Relaxed surfaces of BiMg2Li3O6 (Fddd)

Miller indices refer to the conventional cell with roughly a = 6.0 Å, b = 8.7 Å, c = 18.0 Å. A slab's termination, or an adsorbate's site, needn't be the most stable one. Unless it was free, the lattice is the bulk crystal's, which may come from another functional.

A (010) slab (6 Bi, 18 Li, 12 Mg and 36 O atoms), relaxed in r2SCAN+rVV10:
72
Lattice="5.9818 0 0 -2.9909 9.03 0 0 0 25.4952" pbc="T T F"
O 3.623 0.754 7.097
O 0.863 3.761 7.097
Bi 2.243 2.258 7.313
Li -0.616 5.303 7.341
Mg 2.147 5.392 7.319
O 0.748 6.773 7.301
Mg -0.652 8.153 7.319
Li 2.112 8.243 7.341
O 0.8 0.756 7.352
Li -0.748 2.258 7.366
O 3.687 3.759 7.352
O -2.243 6.773 7.38
Li 0.748 6.773 9.326
O 2.243 2.258 9.389
O 2.295 5.251 9.414
O -0.8 8.294 9.414
Mg 0.744 0.79 9.467
O -0.748 2.258 9.54
Mg 3.742 3.725 9.467
Bi -2.243 6.773 9.474
Li 3.7 0.618 9.576
Li 0.787 3.897 9.576
O -0.79 5.256 9.561
O 2.286 8.289 9.561
O 0.704 0.755 11.571
Bi -0.748 2.258 11.649
O 3.783 3.76 11.571
O -2.243 6.773 11.576
O 3.777 0.748 11.729
Li 2.243 2.258 11.657
O 0.709 3.767 11.729
Li 2.247 5.164 11.655
Mg -0.745 5.321 11.657
Mg 2.24 8.224 11.657
Li -0.751 8.381 11.655
O 0.748 6.773 11.758
O -0.748 2.258 13.737
Li 0.751 0.649 13.84
Mg 3.741 0.806 13.839
Mg 0.745 3.709 13.839
Li 3.735 3.866 13.84
O -0.709 5.263 13.766
Li -2.243 6.773 13.839
Bi 0.748 6.773 13.846
O 2.204 8.282 13.766
O 2.243 2.258 13.919
O 2.199 5.27 13.925
O -0.704 8.275 13.925
O 3.696 0.741 15.934
O 0.79 3.774 15.934
Li -0.787 5.133 15.919
Li 2.282 8.412 15.919
Bi 2.243 2.258 16.021
Mg 2.24 5.305 16.028
O 0.748 6.773 15.955
Mg -0.744 8.24 16.028
O 0.8 0.736 16.081
O 3.686 3.779 16.081
O -2.243 6.773 16.106
Li -0.748 2.258 16.169
O 2.243 2.258 18.115
O 2.295 5.271 18.143
Li 0.748 6.773 18.129
O -0.8 8.274 18.143
Li 3.87 0.788 18.154
Mg 0.652 0.877 18.176
O -0.748 2.258 18.194
Mg 3.835 3.638 18.176
Li 0.616 3.728 18.154
Bi -2.243 6.773 18.182
O -0.863 5.269 18.398
O 2.358 8.276 18.398

A (103) slab (10 Bi, 30 Li, 20 Mg and 60 O atoms), relaxed in r2SCAN+rVV10:
120
Lattice="8.6978 0 0 0 12.7299 0 0 0 23.1177" pbc="T T F"
O 7.725 6.336 7.116
O 5.321 12.701 7.116
O 1.198 0.048 7.312
Bi 3.253 0.014 7.31
Li 7.765 0.224 7.314
O 3.472 2.083 7.305
Mg 5.601 2.054 7.344
O 7.571 2.167 7.317
Li 3.168 4.129 7.319
O 5.549 4.194 7.328
O 1.018 4.313 7.25
Bi 1.096 6.379 7.31
O 3.151 6.413 7.312
Li 5.282 6.589 7.314
O 0.877 8.448 7.305
Mg 7.445 8.419 7.344
O 5.476 8.532 7.317
Li 1.18 10.494 7.319
O 7.497 10.559 7.328
O 3.331 10.678 7.25
Li 0.799 2.151 7.424
Mg 7.642 4.171 7.361
Li 3.55 8.516 7.424
Mg 5.405 10.536 7.361
Li 7.601 2.05 9.319
Li 5.446 8.415 9.319
O 3.218 0.063 9.386
O 5.374 2.168 9.438
O 3.339 4.264 9.404
Bi 5.453 4.282 9.398
O 1.131 6.428 9.386
Mg 3.233 6.354 9.426
O 7.673 8.533 9.438
O 1.01 10.629 9.404
Bi 7.593 10.647 9.398
Mg 1.115 12.719 9.426
O 7.72 0.005 9.458
O 1.196 2.121 9.465
Mg 3.286 2.18 9.464
Li 1.064 4.278 9.454
O 7.557 4.339 9.452
O 5.327 6.37 9.458
Mg 1.063 8.544 9.464
O 3.153 8.486 9.465
Li 3.285 10.643 9.454
O 5.489 10.704 9.452
Li 5.379 0.09 9.611
Li 7.668 6.455 9.611
O 1.023 0.07 11.528
O 5.513 4.323 11.499
Mg 7.612 4.258 11.536
Li 1.076 6.341 11.497
O 3.325 6.435 11.528
Mg 5.435 10.622 11.536
O 7.533 10.688 11.499
Li 3.273 12.706 11.497
O 5.513 0.015 11.619
Mg 7.612 0.08 11.582
Bi 1.097 2.169 11.559
O 3.193 2.169 11.559
Li 5.448 2.169 11.559
O 7.704 2.169 11.559
O 1.023 4.268 11.59
Li 3.273 4.362 11.621
Mg 5.435 6.445 11.582
O 7.533 6.38 11.619
O 1.156 8.534 11.559
Bi 3.251 8.534 11.559
O 5.343 8.534 11.559
Li 7.599 8.534 11.559
O 3.325 10.633 11.59
Li 1.076 10.727 11.621
Li 5.379 4.248 13.507
Li 7.668 10.613 13.507
Li 1.064 0.06 13.664
O 3.339 0.074 13.713
Bi 5.453 0.056 13.72
O 1.196 2.217 13.653
Mg 3.286 2.158 13.654
O 5.374 2.17 13.679
Mg 1.115 4.348 13.692
O 3.218 4.275 13.732
O 7.72 4.332 13.66
O 1.01 6.439 13.713
Li 3.285 6.425 13.664
O 5.489 6.364 13.666
Bi 7.593 6.421 13.72
Mg 1.063 8.523 13.654
O 7.673 8.535 13.679
O 3.153 8.582 13.653
O 1.131 10.64 13.732
Mg 3.233 10.713 13.692
O 5.327 10.697 13.66
O 7.557 12.729 13.666
Li 7.601 2.288 13.799
Li 5.446 8.653 13.799
Li 0.799 2.187 15.694
Li 3.55 8.552 15.694
O 5.549 0.144 15.79
Li 3.168 0.209 15.798
Mg 7.642 0.167 15.757
O 7.571 2.171 15.801
O 3.472 2.255 15.813
Mg 5.601 2.284 15.774
Li 7.765 4.114 15.804
O 1.198 4.29 15.806
Bi 3.253 4.324 15.807
Mg 5.405 6.532 15.757
O 7.497 6.509 15.79
Li 1.18 6.574 15.798
O 5.476 8.536 15.801
O 0.877 8.62 15.813
Mg 7.445 8.649 15.774
Li 5.282 10.478 15.804
Bi 1.096 10.689 15.807
O 3.151 10.655 15.806
O 1.018 0.025 15.868
O 3.331 6.39 15.868
O 5.321 4.367 16.001
O 7.725 10.732 16.001

A (011) slab (6 Bi, 18 Li, 12 Mg and 36 O atoms), relaxed in r2SCAN+rVV10:
72
Lattice="5.9818 0 0 0 10.0227 0 0 0 26.0797" pbc="T T F"
O 3.635 3.981 7.291
O 5.337 8.992 7.291
Mg 3.929 0.137 7.92
Mg 5.043 5.148 7.92
Li 0.689 0.391 7.991
Li 2.302 5.402 7.991
O 2.368 1.26 8.311
O 0.623 6.271 8.311
O 5.227 1.509 8.608
O 3.746 6.52 8.608
Bi 3.604 2.819 8.965
Bi 5.369 7.83 8.965
Li 0.569 2.815 9.452
Li 2.422 7.826 9.452
O 5.121 4.174 9.707
O 3.851 9.185 9.707
O 2.181 4.107 9.831
O 0.81 9.118 9.831
Li 2.289 0.401 10.331
Li 0.702 5.412 10.331
Mg 5.191 0.571 10.473
Mg 3.781 5.582 10.473
O 3.675 1.918 10.922
O 5.298 6.929 10.922
O 0.714 1.84 11.158
O 2.277 6.852 11.158
Mg 2.252 3.176 11.701
Li 5.173 3.316 11.732
Mg 0.739 8.187 11.701
Li 3.799 8.328 11.732
O 3.698 4.619 12.306
O 5.274 9.63 12.306
O 0.784 4.535 12.471
O 2.207 9.546 12.471
Bi 0.757 0.912 13.04
Li 3.72 0.912 13.04
Bi 2.234 5.924 13.04
Li 5.252 5.924 13.04
O 2.207 2.301 13.609
O 0.784 7.312 13.609
O 5.274 2.217 13.773
O 3.698 7.229 13.773
Li 3.799 3.52 14.348
Li 5.173 8.531 14.348
Mg 0.739 3.66 14.379
Mg 2.252 8.671 14.379
O 2.277 4.996 14.922
O 0.714 10.007 14.922
O 5.298 4.918 15.158
O 3.675 9.93 15.158
Mg 5.191 1.254 15.607
Mg 3.781 6.266 15.607
Li 2.289 1.424 15.749
Li 0.702 6.435 15.749
O 0.81 2.73 16.249
O 2.181 7.741 16.249
O 3.851 2.662 16.373
O 5.121 7.674 16.373
Li 2.422 4.021 16.627
Li 0.569 9.033 16.627
Bi 5.369 4.017 17.115
Bi 3.604 9.029 17.115
O 5.227 0.316 17.471
O 3.746 5.327 17.471
O 2.368 0.565 17.769
O 0.623 5.576 17.769
Li 0.689 1.434 18.088
Li 2.302 6.445 18.088
Mg 3.929 1.688 18.159
Mg 5.043 6.699 18.159
O 5.337 2.856 18.789
O 3.635 7.867 18.789

A (102) slab (10 Bi, 30 Li, 20 Mg and 60 O atoms), relaxed in r2SCAN+rVV10 with the first 48 atoms held:
120
Lattice="8.6978 0 0 4.3489 10.8316 0 0 0 26.5787" pbc="T T F"
O 3.337 5.233 10.97
Bi 5.436 5.233 10.97
O 7.536 5.233 10.97
Li 9.785 5.233 10.97
Li 7.611 3.051 11.319
O 5.355 3.172 11.348
O 9.866 3.126 11.418
Mg 3.262 3.192 11.412
Mg 1.087 1.033 11.775
O 3.18 1.099 11.769
O 7.692 1.052 11.839
Li 5.436 1.173 11.868
O 5.361 9.823 12.217
Li 7.611 9.823 12.217
O 9.86 9.823 12.217
Bi 11.96 9.823 12.217
Li 9.785 7.641 12.565
O 3.343 7.762 12.595
O 7.529 7.716 12.665
Mg 5.436 7.782 12.658
Mg 7.611 5.623 13.022
O 5.518 5.689 13.015
O 9.704 5.642 13.085
Li 3.262 5.763 13.115
O 3.187 3.581 13.464
Li 5.436 3.581 13.464
O 7.685 3.581 13.464
Bi 9.785 3.581 13.464
Li 3.262 1.4 13.812
O 1.006 1.52 13.842
O 5.518 1.474 13.912
Mg 7.611 1.54 13.905
O 7.692 10.232 14.332
Mg 9.785 10.213 14.269
O 11.878 10.279 14.262
Li 5.436 10.353 14.362
O 5.511 8.171 14.71
Bi 7.611 8.171 14.71
O 9.71 8.171 14.71
Li 11.96 8.171 14.71
Li 5.436 5.989 15.059
O 7.692 6.11 15.089
O 3.18 6.064 15.158
Mg 9.785 6.13 15.152
Mg 3.262 3.971 15.515
O 9.866 4.037 15.509
O 5.355 3.991 15.579
Li 7.611 4.112 15.609
Bi 7.608 2.055 7.019
O 1.053 1.939 7.121
Li 3.356 1.92 7.124
O 5.456 1.977 7.221
Li 5.603 0.014 7.725
O 3.141 0.08 7.708
O 7.668 0.108 7.669
Mg 1.029 0.01 7.773
O 5.494 8.903 8.09
Mg 7.456 8.859 8.132
O 9.581 8.899 8.074
Li 12.259 8.967 8.18
O 7.743 6.807 8.285
O 3.17 6.891 8.483
Bi 9.818 6.89 8.477
Li 5.293 7.032 8.464
O 9.705 4.866 8.825
O 5.528 4.816 8.932
O 7.558 2.826 8.985
Li 3.225 4.771 8.955
Mg 7.623 4.865 8.972
Li 9.808 2.799 9.058
Mg 5.453 2.709 9.155
O 3.347 2.701 9.259
Bi 3.255 0.636 9.723
O 5.358 0.628 9.733
Li 7.63 0.582 9.699
O 1.158 0.634 9.751
Li 5.48 9.242 10.082
O 7.689 9.397 10.158
Mg 9.765 9.419 10.185
O 11.848 9.351 10.18
O 9.832 7.326 10.502
Mg 3.246 7.278 10.569
O 5.343 7.287 10.604
Li 7.66 7.433 10.735
Li 1.051 1.928 15.928
O 3.328 1.933 15.938
O 7.549 1.888 15.945
Bi 5.439 1.93 15.966
Li 12.032 10.599 16.212
Mg 7.574 10.74 16.349
O 9.683 10.714 16.303
O 5.456 10.684 16.408
O 7.477 8.696 16.72
Mg 5.401 8.559 16.757
O 12.023 8.554 16.774
Li 9.872 8.809 16.783
O 9.832 6.396 17.227
Bi 3.244 6.462 17.31
Li 7.662 6.323 17.421
O 5.363 6.527 17.379
Li 9.477 4.365 17.467
O 3.461 4.415 17.569
O 7.536 4.358 17.636
Mg 5.554 4.456 17.584
O 5.541 2.357 18
Mg 7.624 2.396 17.977
Li 3.139 2.508 17.978
O 1.002 2.345 18.082
Bi 1.101 0.316 18.43
O 3.146 0.309 18.426
Li 5.283 0.251 18.476
O 7.733 0.386 18.623
Li 7.898 9.123 18.656
O 5.223 9.133 18.841
Mg 11.804 9.147 18.784
O 9.818 9.204 18.754
Mg 9.661 7.277 19.079
O 2.965 7.138 19.247
O 7.756 7.181 19.239
Li 5.92 7.366 19.2

A (102) slab (10 Bi, 30 Li, 20 Mg and 60 O atoms), relaxed in r2SCAN+rVV10:
120
Lattice="8.6978 0 0 4.3489 10.8316 0 0 0 27.2775" pbc="T T F"
O 11.636 8.996 7.152
O 5.459 7.125 7.616
Mg 3.471 7.22 7.626
O 3.408 5.161 7.766
Li 7.346 7.259 7.843
Li 9.474 4.87 8.049
O 7.567 5.247 8.012
Bi 5.486 5.113 8.064
O 5.359 3.113 8.367
Li 7.456 2.875 8.522
Mg 3.277 3.034 8.53
O 9.898 3.084 8.483
Mg 1.214 0.968 8.927
O 3.193 1.103 8.89
O 7.788 1.061 8.865
Li 5.109 1.031 9.006
Bi 11.845 9.832 8.987
O 5.275 9.812 9.243
Li 7.787 10.089 9.319
O 9.796 9.859 9.36
O 3.309 7.694 9.609
O 7.507 7.708 9.685
Mg 5.392 7.833 9.703
Li 9.921 7.769 9.84
O 5.506 5.633 10.055
Mg 7.604 5.617 10.119
O 9.682 5.633 10.063
Li 3.275 5.778 10.253
O 7.685 3.562 10.499
Bi 9.791 3.563 10.524
O 3.194 3.655 10.521
Li 5.423 3.571 10.615
Li 3.221 1.362 10.873
Mg 7.622 1.459 10.931
O 1.02 1.524 10.961
O 5.531 1.491 10.986
O 11.899 10.232 11.209
Mg 9.855 10.206 11.347
Li 5.248 10.267 11.345
O 7.72 10.235 11.399
Bi 7.604 8.196 11.742
Li 11.991 8.243 11.693
O 5.507 8.164 11.754
O 9.704 8.151 11.765
Li 5.454 5.999 12.144
O 7.683 6.126 12.128
O 3.168 6.063 12.218
Mg 9.773 6.132 12.218
Mg 3.261 3.971 12.584
O 5.365 3.983 12.643
O 9.85 4.056 12.555
Li 7.62 4.082 12.668
Li 1.064 1.871 13
O 3.346 1.933 13.029
Bi 5.447 1.914 13.026
O 7.545 1.913 13.012
Li 11.977 10.577 13.345
Mg 7.603 10.719 13.448
O 9.714 10.69 13.405
O 5.511 10.654 13.483
Mg 5.443 8.562 13.83
O 7.535 8.627 13.795
O 12.03 8.591 13.872
Li 9.768 8.704 13.933
O 5.352 6.516 14.249
Bi 3.251 6.536 14.251
O 9.851 6.536 14.266
Li 7.634 6.578 14.278
Li 9.776 4.367 14.61
O 3.333 4.466 14.634
O 7.546 4.393 14.722
Mg 5.437 4.478 14.693
O 1.015 2.323 15.149
Mg 7.623 2.317 15.059
Li 3.244 2.45 15.133
O 5.53 2.386 15.06
Bi 1.094 0.253 15.536
O 3.191 0.286 15.523
O 7.692 0.299 15.512
Li 5.405 0.206 15.584
O 5.326 9.046 15.878
Li 7.798 9.014 15.933
Mg 11.889 9.074 15.93
O 9.846 9.049 16.068
O 7.678 6.925 16.317
O 3.167 6.958 16.291
Mg 9.773 6.99 16.347
Li 5.477 7.087 16.404
Li 3.275 4.878 16.663
O 5.503 4.794 16.757
Bi 7.605 4.886 16.754
O 9.711 4.887 16.779
Li 5.423 2.671 17.025
O 3.192 2.816 17.222
O 7.714 2.816 17.214
Mg 9.792 2.832 17.158
Li 7.475 0.681 17.438
Mg 3.306 0.616 17.574
O 1.191 0.741 17.593
O 5.388 0.755 17.669
O 11.949 9.422 17.918
Li 5.259 9.192 17.959
O 7.772 9.469 18.034
Li 3.589 7.418 18.271
Bi 9.899 9.449 18.29
O 5.505 7.346 18.387
O 9.608 7.389 18.413
Mg 7.483 7.481 18.351
Mg 5.421 5.415 18.747
O 7.497 5.365 18.795
Li 9.94 5.574 18.755
O 3.339 5.336 18.911
Bi 3.211 3.336 19.213
Li 7.922 3.58 19.228
O 9.829 3.203 19.266
Li 1.352 1.19 19.434
O 5.29 3.289 19.512
Mg 5.227 1.229 19.651
O 3.239 1.324 19.661
O 10.109 10.285 20.125

A (001) slab (4 Bi, 12 Li, 8 Mg and 24 O atoms), relaxed in r2SCAN+rVV10:
48
Lattice="5.2781 0 0 -1.8885 4.9287 0 0 0 31.2581" pbc="T T F"
O 0.219 2.566 7.401
O 2.227 4.827 7.401
Li 2.167 1.232 7.504
Mg -1.416 3.697 7.577
O 1.396 0.029 8.802
Li -0.472 1.232 8.763
O 2.938 2.435 8.802
Bi 1.223 3.697 8.791
Mg 2.167 1.232 10.322
O 0.473 2.483 10.356
O 1.972 4.91 10.356
Li -1.416 3.697 10.562
Li -0.472 1.232 11.705
O 2.932 2.468 11.857
Mg 1.223 3.697 11.889
O -0.487 4.925 11.857
O 3.89 0.041 13.37
Bi 2.167 1.232 13.369
O 0.444 2.424 13.37
Li -1.416 3.697 13.392
Mg -0.472 1.232 14.827
O 1.276 0.08 14.876
O 3.058 2.384 14.876
Li 1.223 3.697 14.985
Li -1.416 3.697 16.273
O 3.915 0.08 16.382
Mg 2.167 1.232 16.431
O 0.419 2.384 16.382
O 1.251 0.041 17.888
Bi -0.472 1.232 17.889
O 3.083 2.424 17.888
Li 1.223 3.697 17.867
O 0.293 2.468 19.401
Mg -1.416 3.697 19.369
O 2.152 4.925 19.401
Li 2.167 1.232 19.553
Li 1.223 3.697 20.697
Mg -0.472 1.232 20.936
O 3.112 2.483 20.902
O -0.667 4.91 20.902
O 4.035 0.029 22.456
Li 2.167 1.232 22.496
O 0.299 2.435 22.456
Bi -1.416 3.697 22.467
Mg 1.223 3.697 23.681
Li -0.472 1.232 23.755
O 2.858 2.566 23.857
O -0.413 4.827 23.857

A (010) slab (10 Bi, 30 Li, 20 Mg and 60 O atoms), relaxed in r2SCAN+rVV10 with the first 48 atoms held:
120
Lattice="5.9818 0 0 -2.9909 9.03 0 0 0 34.193" pbc="T T F"
Li 0.748 0.631 13.835
Mg 3.739 0.799 13.835
O -0.748 2.258 13.76
Mg 0.748 3.716 13.835
Li 3.739 3.884 13.835
O -0.706 5.263 13.753
Li -2.243 6.773 13.835
Bi 0.748 6.773 13.835
O 2.201 8.282 13.753
O 2.243 2.258 13.91
O 2.201 5.263 13.916
O -0.706 8.282 13.916
O 3.697 0.748 15.928
O 0.79 3.767 15.928
O 0.748 6.773 15.934
Li -0.748 2.258 16.009
Bi 2.243 2.258 16.009
Li -0.748 5.146 16.009
Mg 2.243 5.315 16.009
Mg -0.748 8.231 16.009
Li 2.243 8.399 16.009
O 0.79 0.748 16.091
O 3.697 3.767 16.091
O -2.243 6.773 16.084
O 2.243 2.258 18.109
O 2.285 5.263 18.102
O -0.79 8.282 18.102
Li 3.739 0.631 18.184
Mg 0.748 0.799 18.184
Mg 3.739 3.716 18.184
Li 0.748 3.884 18.184
Bi -2.243 6.773 18.184
Li 0.748 6.773 18.184
O -0.748 2.258 18.259
O -0.79 5.263 18.265
O 2.285 8.282 18.265
O 0.706 0.748 20.277
O 3.781 3.767 20.277
O -2.243 6.773 20.283
O 3.781 0.748 20.44
Bi -0.748 2.258 20.358
Li 2.243 2.258 20.358
O 0.706 3.767 20.44
Li 2.243 5.146 20.358
Mg -0.748 5.315 20.358
O 0.748 6.773 20.433
Mg 2.243 8.231 20.358
Li -0.748 8.399 20.358
O 3.623 0.753 7.097
O 0.863 3.762 7.097
Bi 2.243 2.258 7.312
Li -0.615 5.301 7.341
Mg 2.148 5.392 7.32
O 0.748 6.773 7.303
Mg -0.652 8.153 7.32
Li 2.11 8.244 7.341
O 0.799 0.757 7.351
Li -0.748 2.258 7.365
O 3.688 3.758 7.351
O -2.243 6.773 7.379
Li 0.748 6.773 9.33
O 2.243 2.258 9.388
O 2.297 5.248 9.415
O -0.801 8.297 9.415
Mg 0.743 0.792 9.468
O -0.748 2.258 9.546
Mg 3.743 3.723 9.468
Bi -2.243 6.773 9.473
Li 3.699 0.624 9.578
Li 0.788 3.891 9.578
O -0.791 5.255 9.56
O 2.286 8.29 9.56
O 0.702 0.755 11.575
O 3.785 3.76 11.575
O -2.243 6.773 11.573
O 3.777 0.752 11.729
Bi -0.748 2.258 11.658
Li 2.243 2.258 11.668
O 0.71 3.763 11.729
Li 2.251 5.165 11.656
Mg -0.744 5.321 11.652
O 0.748 6.773 11.747
Mg 2.24 8.224 11.652
Li -0.755 8.38 11.656
O -0.748 2.258 22.446
Li 0.755 0.65 22.537
Mg 3.742 0.806 22.541
Mg 0.744 3.709 22.541
Li 3.731 3.865 22.537
O -0.71 5.267 22.464
Li -2.243 6.773 22.525
Bi 0.748 6.773 22.535
O 2.205 8.278 22.464
O 2.243 2.258 22.62
O 2.197 5.27 22.618
O -0.702 8.275 22.618
O 3.696 0.74 24.633
O 0.791 3.775 24.633
Li -0.788 5.139 24.615
O 0.748 6.773 24.647
Li 2.283 8.406 24.615
Bi 2.243 2.258 24.72
Mg 2.238 5.307 24.725
Mg -0.743 8.238 24.725
O 0.801 0.733 24.778
O 3.685 3.782 24.778
O -2.243 6.773 24.805
Li -0.748 2.258 24.863
O 2.243 2.258 26.814
O 2.294 5.272 26.842
Li 0.748 6.773 26.828
O -0.799 8.273 26.842
Li 3.871 0.786 26.852
Mg 0.652 0.877 26.873
O -0.748 2.258 26.89
Mg 3.834 3.638 26.873
Li 0.615 3.729 26.852
Bi -2.243 6.773 26.881
O -0.863 5.268 27.096
O 2.359 8.277 27.096

A (103) slab (16 Bi, 48 Li, 32 Mg and 96 O atoms), relaxed in r2SCAN+rVV10 with the first 60 atoms held:
192
Lattice="8.6978 0 0 0 12.7299 0 0 0 29.4826" pbc="T T F"
Mg 7.611 0.081 11.592
O 1.006 4.264 11.592
Li 3.262 4.377 11.645
Mg 5.436 6.446 11.592
O 3.343 10.629 11.592
Li 1.087 10.742 11.645
Mg 3.262 2.149 13.647
Li 5.436 4.218 13.595
O 7.692 4.331 13.648
Mg 1.087 8.514 13.647
Li 7.611 10.583 13.595
O 5.355 10.696 13.648
Li 1.087 0.061 13.68
O 3.337 0.061 13.68
Bi 5.436 0.061 13.68
O 7.536 0.061 13.68
O 1.169 2.215 13.654
O 5.355 2.156 13.713
Mg 1.087 4.337 13.714
O 3.18 4.272 13.707
O 1.012 6.426 13.68
Li 3.262 6.426 13.68
O 5.511 6.426 13.68
Bi 7.611 6.426 13.68
O 7.692 8.521 13.713
O 3.18 8.58 13.654
O 1.169 10.637 13.707
Mg 3.262 10.702 13.714
Li 7.611 2.269 13.766
Li 5.436 8.634 13.766
Li 1.087 2.11 15.716
Li 3.262 8.475 15.716
O 1.006 0.048 15.835
Mg 7.611 0.041 15.769
O 5.518 0.107 15.775
O 3.343 2.223 15.769
Mg 5.436 2.229 15.835
O 7.529 2.163 15.829
O 1.162 4.318 15.802
Bi 3.262 4.318 15.802
O 5.361 4.318 15.802
Li 7.611 4.318 15.802
O 3.343 6.413 15.835
Mg 5.436 6.406 15.769
O 7.529 6.472 15.775
O 5.518 8.528 15.829
O 1.006 8.587 15.769
Mg 7.611 8.594 15.835
Bi 1.087 10.683 15.802
O 3.187 10.683 15.802
Li 5.436 10.683 15.802
O 7.685 10.683 15.802
Li 3.262 0.161 15.888
Li 1.087 6.526 15.888
Li 5.436 0.002 17.838
Li 7.611 6.367 17.838
O 7.692 0.114 17.891
Mg 1.087 4.298 17.891
O 5.355 6.479 17.891
Mg 3.262 10.663 17.891
O 7.721 6.341 7.126
O 5.326 12.706 7.126
O 1.013 4.317 7.245
O 3.336 10.682 7.245
O 1.197 0.048 7.309
Bi 3.254 0.016 7.31
Li 7.751 0.222 7.312
O 3.471 2.085 7.304
Mg 5.598 2.06 7.345
O 7.566 2.167 7.314
Li 3.183 4.141 7.316
O 5.542 4.199 7.331
Bi 1.095 6.381 7.31
O 3.152 6.413 7.309
Li 5.296 6.587 7.312
Mg 7.449 8.425 7.345
O 0.878 8.45 7.304
O 5.48 8.532 7.314
Li 1.166 10.506 7.316
O 7.504 10.564 7.331
Li 0.792 2.147 7.417
Mg 7.637 4.171 7.361
Li 3.557 8.512 7.417
Mg 5.41 10.536 7.361
Li 7.599 2.051 9.317
Li 5.448 8.416 9.317
O 3.214 0.064 9.385
O 5.367 2.172 9.44
Li 1.064 4.275 9.449
O 3.334 4.267 9.404
Bi 5.448 4.286 9.403
O 7.553 4.334 9.448
O 1.135 6.429 9.385
Mg 3.236 6.357 9.422
O 7.68 8.537 9.44
O 1.015 10.632 9.404
Li 3.285 10.64 9.449
O 5.494 10.698 9.448
Bi 7.599 10.651 9.403
Mg 1.113 12.722 9.422
O 7.72 0.009 9.459
O 1.191 2.123 9.463
Mg 3.28 2.183 9.463
O 5.327 6.374 9.459
Mg 1.068 8.548 9.463
O 3.158 8.488 9.463
Li 5.38 0.091 9.6
Li 7.667 6.456 9.6
O 1.02 0.073 11.529
Li 5.434 2.183 11.546
O 5.511 4.325 11.507
Mg 7.604 4.253 11.526
Li 1.098 6.329 11.492
O 3.328 6.438 11.529
Li 7.613 8.548 11.546
Mg 5.443 10.618 11.526
O 7.536 10.69 11.507
Li 3.25 12.693 11.492
O 5.518 0.016 11.594
Bi 1.09 2.172 11.557
O 3.186 2.168 11.559
O 7.695 2.168 11.562
O 7.528 6.381 11.594
O 1.163 8.533 11.559
Bi 3.259 8.536 11.557
O 5.352 8.533 11.562
O 1.003 2.21 17.921
Li 3.264 2.195 17.936
O 5.512 2.211 17.924
Bi 7.608 2.207 17.926
O 3.18 4.362 17.889
Li 1.085 8.56 17.936
O 3.346 8.575 17.921
Bi 5.439 8.572 17.926
O 7.535 8.576 17.924
O 1.169 10.727 17.889
Mg 1.094 0.126 17.957
O 3.187 0.053 17.976
O 7.677 4.305 17.954
Li 5.447 4.415 17.99
O 1.162 6.418 17.976
Mg 3.255 6.491 17.957
O 5.369 10.67 17.954
Li 7.599 10.78 17.99
Li 3.318 4.288 19.883
Li 1.031 10.653 19.883
O 1.145 0.045 20.034
Li 7.634 0.103 20.034
O 3.331 2.206 20.043
Mg 5.417 2.195 20.019
O 7.507 2.256 20.02
O 0.978 4.37 20.023
O 3.204 6.41 20.034
Li 5.413 6.468 20.034
O 1.018 8.571 20.043
O 5.54 8.62 20.02
Mg 7.629 8.56 20.019
O 3.371 10.735 20.023
Bi 3.25 0.093 20.08
O 5.364 0.112 20.079
O 5.484 4.315 20.097
Mg 7.585 4.386 20.06
Bi 1.099 6.457 20.08
O 7.683 6.477 20.079
O 7.563 10.68 20.097
Mg 5.462 10.751 20.06
Li 1.099 2.327 20.166
Li 3.25 8.692 20.166
Mg 1.061 0.207 22.121
Li 7.906 2.231 22.065
Mg 3.1 2.318 22.137
Mg 3.288 6.572 22.121
Li 5.141 8.596 22.065
Mg 1.249 8.683 22.137
O 7.685 0.062 22.238
O 3.156 0.179 22.152
Li 5.515 0.238 22.167
O 1.132 2.211 22.169
O 5.227 2.293 22.179
Li 0.947 4.156 22.17
O 7.501 4.331 22.173
Bi 5.444 4.363 22.172
O 5.362 6.427 22.238
O 1.193 6.544 22.152
Li 7.532 6.603 22.167
O 3.217 8.576 22.169
O 7.82 8.658 22.179
Li 3.402 10.521 22.17
O 5.546 10.696 22.173
Bi 7.603 10.727 22.172
O 3.372 4.403 22.357
O 0.977 10.768 22.357
